Relaxed structures from a DFT study of Co substituting for Ni at the (110) twin boundary in MnP-type NiSi

They can include metastable forms and reference structures, such as a clean host or a free molecule. Learned potentials proposed many of the starting structures, and made any amorphous part.

A bicrystal and its third vector (CoNi71Si72), relaxed in r2SCAN:
144
Lattice="5.5689 6.1081 -0.0003 -5.5689 6.1081 0.0008 -0.0024 0.0011 25.0239" pbc="T T T"
Ni -0.31 5.515 0.007
Ni -0.309 11.624 0.007
Si -0.962 3.297 0.41
Si -0.962 9.405 0.41
Si -1.76 6.995 0.974
Si 3.809 6.995 0.973
Ni 0.387 1.605 1.335
Ni -2.458 4.818 1.302
Ni 3.111 4.818 1.302
Ni 0.387 7.713 1.336
Si -4.616 5.456 1.928
Si 0.953 5.456 1.928
Si 1.889 3.07 2.237
Si 1.889 9.178 2.237
Ni -0.346 3.75 2.729
Ni -0.347 9.858 2.729
Ni -3.112 6.889 2.861
Ni 2.456 6.889 2.861
Si -0.906 1.524 3.27
Si -0.906 7.633 3.271
Si -1.849 5.158 3.631
Si 3.719 5.157 3.631
Ni -2.44 2.934 4.192
Ni -5.223 5.914 4.159
Ni 0.346 5.914 4.158
Ni -2.44 9.042 4.194
Si 0.943 3.657 4.646
Si 0.943 9.765 4.643
Si -3.712 7.335 5.087
Si 1.857 7.336 5.087
Ni -0.34 1.959 5.527
Ni -0.34 8.067 5.528
Ni -3.121 5.078 5.572
Ni 2.448 5.079 5.575
Si -0.926 5.796 6.065
Si 4.642 5.797 6.064
Si -1.859 3.359 6.456
Si -1.86 9.467 6.458
Ni 0.338 4.077 6.945
Ni 0.339 10.186 6.94
Ni -2.442 7.196 6.997
Ni 3.126 7.196 6.998
Si 0.931 1.824 7.441
Si 0.928 7.932 7.443
Si -3.727 5.497 7.871
Si 1.843 5.495 7.875
Ni -0.344 6.225 8.327
Ni 5.227 6.224 8.327
Ni 2.443 3.242 8.368
Ni 2.441 9.35 8.363
Si -0.931 3.998 8.888
Si -0.929 10.101 8.885
Si -1.875 7.632 9.258
Si 3.696 7.633 9.255
Ni 0.335 2.273 9.668
Ni 0.326 8.367 9.675
Ni -2.438 5.405 9.786
Ni 3.136 5.406 9.785
Si -4.674 6.086 10.278
Si 0.901 6.084 10.277
Si 1.849 3.704 10.611
Si 1.834 9.805 10.589
Ni -0.328 4.336 11.206
Ni -3.171 7.535 11.181
Ni 2.407 7.542 11.19
Ni -0.324 10.444 11.195
Si -1.017 2.157 11.555
Si -1.046 8.284 11.582
Si 3.747 5.829 12.116
Si -1.815 5.853 12.1
Ni 0.313 0.589 12.521
Ni -2.47 3.638 12.506
Co 3.083 3.65 12.507
Ni 0.314 6.695 12.516
Si 0.988 2.815 12.924
Si 0.972 8.905 12.919
Si -3.809 5.212 13.477
Si 1.757 5.201 13.466
Ni -0.394 4.496 13.843
Ni -3.101 7.381 13.802
Ni 2.457 7.387 13.821
Ni -0.382 10.601 13.833
Si -0.944 6.751 14.439
Si 4.619 6.755 14.434
Si -1.892 3.033 14.747
Si -1.901 9.145 14.712
Ni 0.342 2.353 15.232
Ni 0.343 8.464 15.237
Ni -2.457 5.325 15.365
Ni 3.108 5.325 15.358
Si 0.898 4.582 15.773
Si 0.903 10.689 15.772
Si -3.72 7.057 16.133
Si 1.846 7.054 16.138
Ni 2.439 3.173 16.685
Ni -0.349 6.301 16.668
Ni 5.222 6.299 16.661
Ni 2.436 9.28 16.699
Si -0.95 8.558 17.146
Si -0.946 2.446 17.152
Si -1.86 4.878 17.59
Si 3.709 4.877 17.582
Ni 0.338 4.145 18.03
Ni 0.338 10.253 18.03
Ni -2.45 7.134 18.077
Ni 3.119 7.133 18.079
Si -4.646 6.417 18.568
Si 0.923 6.415 18.57
Si 1.857 2.746 18.955
Si 1.855 8.852 18.96
Ni -0.341 8.135 19.449
Ni -0.34 2.027 19.451
Ni -3.13 5.016 19.5
Ni 2.44 5.015 19.498
Si -0.932 4.284 19.941
Si -0.933 10.391 19.939
Si -1.845 6.715 20.378
Si 3.723 6.715 20.379
Ni -5.229 5.99 20.831
Ni 0.34 5.99 20.832
Ni -2.443 2.863 20.868
Ni -2.443 8.97 20.866
Si 0.931 2.106 21.392
Si 0.93 8.214 21.392
Si -3.696 4.581 21.755
Si 1.875 4.581 21.755
Ni -0.332 3.837 22.165
Ni -0.333 9.945 22.164
Ni -3.135 6.807 22.294
Ni 2.433 6.807 22.295
Si -0.9 6.126 22.788
Si 4.669 6.126 22.786
Si -1.836 2.404 23.097
Si -1.836 8.513 23.097
Ni 0.322 1.766 23.722
Ni -2.403 4.661 23.689
Ni 3.167 4.661 23.689
Ni 0.322 7.874 23.722
Si 1.02 3.943 24.052
Si 1.02 10.051 24.052
Si -3.751 6.354 24.614
Si 1.818 6.353 24.615
Ni -3.099 8.572 25.018
Ni 2.47 8.572 25.018

A bicrystal and its third vector (CoNi35Si36), relaxed in r2SCAN:
72
Lattice="5.5689 0 -0.0009 0 6.1081 0.0014 -0.0041 0.0059 25.0121" pbc="T T T"
Ni 5.26 5.527 0.007
Si 4.607 3.308 0.41
Si 3.811 0.898 0.973
Ni 0.387 1.615 1.337
Ni 3.112 4.83 1.303
Si 0.953 5.467 1.929
Si 1.889 3.08 2.238
Ni 5.222 3.761 2.728
Ni 2.457 0.791 2.862
Si 4.664 1.535 3.272
Si 3.718 5.167 3.632
Ni 3.128 2.943 4.195
Ni 0.344 5.923 4.16
Si 0.941 3.663 4.645
Si 1.855 1.235 5.088
Ni 5.228 1.964 5.531
Ni 2.446 5.085 5.573
Si 4.639 5.802 6.065
Si 3.707 3.365 6.459
Ni 0.336 4.082 6.941
Ni 3.123 1.093 6.999
Si 0.926 1.83 7.45
Si 1.84 5.498 7.872
Ni 5.222 0.12 8.326
Ni 2.441 3.244 8.37
Si 4.64 3.992 8.885
Si 3.695 1.525 9.261
Ni 0.328 2.263 9.686
Ni 3.131 5.404 9.781
Si 0.896 6.081 10.272
Si 1.847 3.699 10.61
Ni 2.403 1.415 11.184
Ni 5.24 4.332 11.184
Si 4.524 2.17 11.59
Si 3.749 5.82 12.106
Ni 0.313 0.59 12.511
Co 3.081 3.644 12.504
Si 0.99 2.807 12.917
Si 1.754 5.2 13.452
Ni 2.465 1.27 13.801
Ni 5.177 4.493 13.825
Si 4.626 0.646 14.427
Si 3.662 3.039 14.706
Ni 0.336 2.359 15.225
Ni 3.105 5.332 15.344
Si 0.893 4.589 15.76
Si 1.846 0.955 16.121
Ni 5.219 0.202 16.654
Ni 2.434 3.183 16.677
Si 4.615 2.46 17.136
Si 3.704 4.888 17.57
Ni 0.333 4.156 18.019
Ni 3.115 1.035 18.065
Si 0.921 0.32 18.557
Si 1.854 2.757 18.944
Ni 5.226 2.04 19.438
Ni 2.437 5.027 19.486
Si 4.633 4.297 19.929
Si 3.719 0.62 20.366
Ni 0.337 6.005 20.819
Ni 3.121 2.877 20.855
Si 0.926 2.122 21.381
Si 1.871 4.598 21.744
Ni 5.234 3.853 22.154
Ni 2.431 0.716 22.283
Si 4.666 0.035 22.775
Si 3.729 2.422 23.086
Ni 0.319 1.784 23.711
Ni 3.164 4.68 23.678
Si 1.018 3.962 24.042
Si 1.815 0.264 24.603
Ni 2.467 2.484 25.008
